Relaxed point defects in LaBi3S6 (P21/m)

Each is one defect in a periodic cell, named by the atoms that it adds and removes. Nearby atoms may have rearranged, and its site needn't be the most stable one. Unless it was free, the lattice is the bulk crystal's, which may come from another functional.

Pb in place of one Bi atom (Bi17La6PbS36, charge +1), loosely relaxed in r2SCAN+rVV10:
60
Lattice="-3.3591 0 11.023 11.6676 0 0.0621 0 12.0909 0" pbc="T T T"
La 2.063 1.001 0.472
La 2.075 5.036 0.488
La 2.076 9.058 0.488
S 4.325 3.032 0.832
S 4.338 7.056 0.828
S 4.327 11.078 0.831
S 10.862 1.012 1.329
S 10.856 5.073 1.361
S 10.856 9.043 1.359
Bi 6.379 5.048 1.73
Bi 6.38 9.058 1.727
Bi 6.307 1.007 1.93
S 8.04 2.987 2.184
S 8.07 7.053 2.22
S 8.038 11.12 2.182
S 1.709 3.022 2.759
S 1.728 7.052 2.763
S 1.712 11.085 2.762
Bi -0.882 3.053 3.451
Bi -0.86 7.059 3.465
Bi -0.878 11.059 3.452
S 5.422 1.003 4.417
S 5.403 5.06 4.506
S 5.406 9.042 4.502
Bi 2.404 1.006 4.832
Bi 2.405 5.032 4.836
Bi 2.405 9.069 4.834
S -0.244 1.011 5.221
S -0.248 5.036 5.244
S -0.245 9.08 5.247
S 8.509 3.108 5.815
S 8.514 10.981 5.81
S 8.522 7.047 5.871
Bi 5.902 3.127 6.211
Bi 5.908 10.979 6.204
Bi 5.861 7.052 6.284
S 2.883 3.025 6.575
S 2.877 7.055 6.581
S 2.884 11.084 6.571
Pb -2.169 1.002 7.498
Bi 9.152 5.022 7.623
Bi 9.154 9.07 7.62
S 6.564 5.016 8.312
S 6.569 9.089 8.316
S 6.047 1.018 8.57
S 0.3 1.01 8.894
S 0.268 5.035 8.865
S 0.274 9.071 8.863
Bi 1.923 3.086 9.317
Bi 1.972 7.053 9.349
Bi 1.927 11.024 9.316
S 4.374 1.001 9.846
S -2.53 3.04 9.795
S -2.546 7.049 9.795
S -2.525 11.058 9.801
S 4.014 5.047 10.272
S 4.009 9.059 10.266
La 6.237 7.058 10.629
La 6.326 3.081 10.681
La 6.333 11.036 10.677

Pb in place of one Bi atom (Bi47La16PbS96, charge -1), relaxed in r2SCAN+rVV10:
160
Lattice="8.3085 -8.0606 11.0851 8.3085 8.0606 11.0851 -15.0268 -8.0606 10.961" pbc="T T T"
S 1.72 -1.04 2.721
Bi -0.834 -0.987 3.459
Bi 2.449 -3.009 4.877
Pb 2.484 1.007 4.864
S -0.228 -3.02 5.238
S -3.164 -1.026 5.815
S 2.98 -1.137 6.679
S 2.98 3.152 6.678
Bi -2.52 -3.022 7.598
S -5.095 -3.029 8.305
S 0.238 -3.025 8.884
S 0.251 1.008 8.859
Bi -9.754 -5.04 9.294
Bi 1.917 -5.037 9.347
Bi 1.926 -1.017 9.339
Bi 1.926 3.035 9.339
S -2.547 -5.039 9.79
S -2.544 -1.007 9.776
S -7.67 -7.051 10.205
S 3.989 -7.052 10.273
S 3.984 -3.024 10.271
S 3.985 1.009 10.262
La -5.44 -5.036 10.564
La 6.227 -5.031 10.63
La 6.22 -1.006 10.613
La 6.221 3.023 10.615
La -12.954 -7.053 11.478
La -1.285 -7.053 11.506
La -1.284 -3.017 11.506
La -1.276 1.008 11.489
S -10.711 -5.035 11.804
S 0.947 -5.038 11.856
S 0.941 -1.008 11.872
S 0.94 3.026 11.872
S -4.179 -7.053 12.285
S 7.485 -7.053 12.348
S -4.178 -3.02 12.281
S 7.471 -3 12.317
S 7.478 1.008 12.333
S 7.472 5.016 12.317
Bi -8.638 -7.052 12.725
Bi 3.029 -7.052 12.783
Bi 3.024 -3.019 12.778
Bi 3.016 1.009 12.772
S -6.963 -9.071 13.182
S -6.962 -5.033 13.182
S 4.696 -1.003 13.245
S 4.696 3.02 13.246
S 4.701 -9.066 13.251
S 4.701 -5.037 13.252
S -1.632 -9.071 13.766
S -1.632 -5.035 13.766
S 10.03 -5.005 13.807
S -1.638 -1.002 13.765
S 10.036 -1.002 13.814
S 10.036 3.019 13.815
Bi -4.211 -9.071 14.473
Bi 7.475 -5.054 14.545
Bi -4.211 -5.035 14.474
Bi -4.211 -1.004 14.466
Bi 7.47 -1.02 14.514
Bi 7.471 3.038 14.514
S -9.6 -11.093 15.47
S -9.516 -7.052 15.482
S 2.062 1.009 15.546
S 2.062 -11.078 15.553
S 2.066 -7.052 15.561
S 2.062 -3.026 15.554
Bi -0.922 -11.089 15.85
Bi -0.922 -7.055 15.848
Bi -0.922 -3.019 15.85
Bi -0.924 1.007 15.852
Bi 10.741 1.008 15.905
Bi 10.758 -3.038 15.961
S -3.585 -11.091 16.245
S -3.584 -7.053 16.243
S -3.585 -3.014 16.246
S 7.974 -7.052 16.301
S 8.081 -3.023 16.323
S 8.077 1.008 16.295
S -6.461 -9.081 16.841
S -6.461 -5.023 16.84
S -6.492 -1.001 16.842
S 5.144 -5.016 16.901
S 5.171 -1.003 16.903
S 5.171 3.022 16.902
Bi -9.158 -9.071 17.221
Bi -9.158 -5.031 17.221
Bi 2.492 -9.067 17.316
Bi 2.493 -5.038 17.316
Bi 2.507 -1.006 17.295
Bi 2.507 3.025 17.295
S -0.501 -9.069 17.599
S -0.501 -5.038 17.599
S -0.48 -1.006 17.605
S -0.48 3.022 17.605
S 11.196 -0.984 17.667
S 11.196 3 17.668
Bi -5.88 -11.082 18.625
Bi -5.876 -7.051 18.611
Bi 5.815 -7.052 18.633
Bi -5.879 -3.021 18.625
Bi 5.788 -3.019 18.684
Bi 5.793 1.011 18.684
S -8.458 -11.087 19.318
S -8.461 -7.051 19.304
S -8.457 -3.015 19.318
S 3.227 -7.053 19.381
S 3.214 -3.013 19.39
S 3.216 1.009 19.386
S -3.121 -11.084 19.911
S -3.123 -7.053 19.9
S -3.121 -3.02 19.91
S -3.124 1.008 19.92
S 8.547 -3.019 19.968
S 8.548 1.009 19.967
Bi -1.448 -9.067 20.372
Bi -1.448 -5.037 20.373
Bi -1.445 -1.004 20.38
Bi 10.225 -1.006 20.432
S -5.909 -13.109 20.82
S -5.912 -9.063 20.799
S -5.912 -5.041 20.798
S -5.91 -0.995 20.82
S 5.767 -5.036 20.861
S 5.76 -1.003 20.874
S 0.634 -11.081 21.285
S 0.638 -7.051 21.287
S 0.635 -3.024 21.285
S 12.292 -3.018 21.355
La 2.87 -9.07 21.643
La 2.875 -5.038 21.642
La 2.867 -1.007 21.649
La 14.534 -1.013 21.715
La -4.663 -11.084 22.536
La -4.653 -7.052 22.525
La -4.663 -3.022 22.536
La 7.023 -3.024 22.589
S -2.409 -9.069 22.881
S -2.409 -5.037 22.882
S -2.402 -1.01 22.888
S 9.256 -1.006 22.942
S 4.134 -7.054 23.357
S 4.13 -3.025 23.366
Bi -0.334 -11.08 23.795
Bi -0.335 -7.053 23.795
Bi -0.334 -3.024 23.795
Bi 11.334 -3.024 23.863
S 1.343 -9.065 24.265
S 1.344 -5.04 24.262
S 6.67 -5.043 24.849
Bi 4.098 -5.042 25.551
S -1.292 -11.072 26.555
S -1.293 -7.052 26.56
S 4.721 -7.052 27.336
S 1.817 -5.042 27.926
Bi -0.85 -9.065 28.311
Bi -0.85 -5.038 28.312
Bi 2.427 -7.051 29.725
S -0.153 -7.053 30.41

One Bi vacancy (Bi17La6S36), relaxed in r2SCAN+rVV10:
59
Lattice="-3.3591 0 11.023 15.0268 0 -10.961 -6.7183 12.0909 22.0461" pbc="T T T"
Bi 12.412 1.026 -3.349
S 9.793 1.017 -2.638
La 9.607 3.009 -0.327
S 7.426 0.595 -0.033
La 2.148 1.009 0.534
S 10.933 1.012 1.319
S 10.932 5.049 1.309
S 8.164 3.015 2.243
S 5.403 1.006 4.421
S 5.378 5.033 4.479
Bi 2.482 1.037 4.852
S -0.249 1.005 5.222
S 8.517 7.032 5.849
S 8.494 3.011 5.876
Bi 5.79 2.973 6.178
Bi 5.845 7.052 6.224
S 2.864 3.02 6.625
Bi 9.106 5.016 7.645
Bi 9.132 9.065 7.579
S 6.587 9.03 8.33
S 6.565 5.03 8.353
S 0.21 1.008 8.915
S 0.317 4.937 8.901
Bi 1.97 7.021 9.375
Bi 1.865 2.974 9.545
S -2.547 3.008 9.799
S 3.997 9.022 10.189
S 4.048 5.01 10.274
La 6.275 7.026 10.591
La -1.221 5.033 11.529
S 1.011 7.106 11.88
S 0.918 3.052 11.958
S 7.486 9.051 12.324
Bi 2.985 9.151 12.64
Bi 3.223 4.957 12.849
S 4.735 7.117 13.205
S -1.629 3.042 13.785
S -1.601 7.065 13.779
Bi -4.284 3.071 14.433
Bi -4.203 7.089 14.431
S 2.028 9.071 15.47
Bi -0.958 5.017 15.877
Bi -0.923 9.077 15.882
S -3.621 5.066 16.239
S -3.609 9.11 16.223
S 5.117 11.098 16.862
Bi 2.42 11.135 17.186
S -0.458 7.053 17.624
S -0.485 11.101 17.629
S -3.077 9.031 19.864
Bi -1.495 11.052 20.437
S -5.841 7.025 20.772
S -5.84 11.091 20.777
La 2.991 11.027 21.578
La -4.641 9.045 22.507
S -2.472 10.98 22.888
S 1.051 11.62 23.749
S -5.017 11.072 24.809
Bi -7.552 11.165 25.518
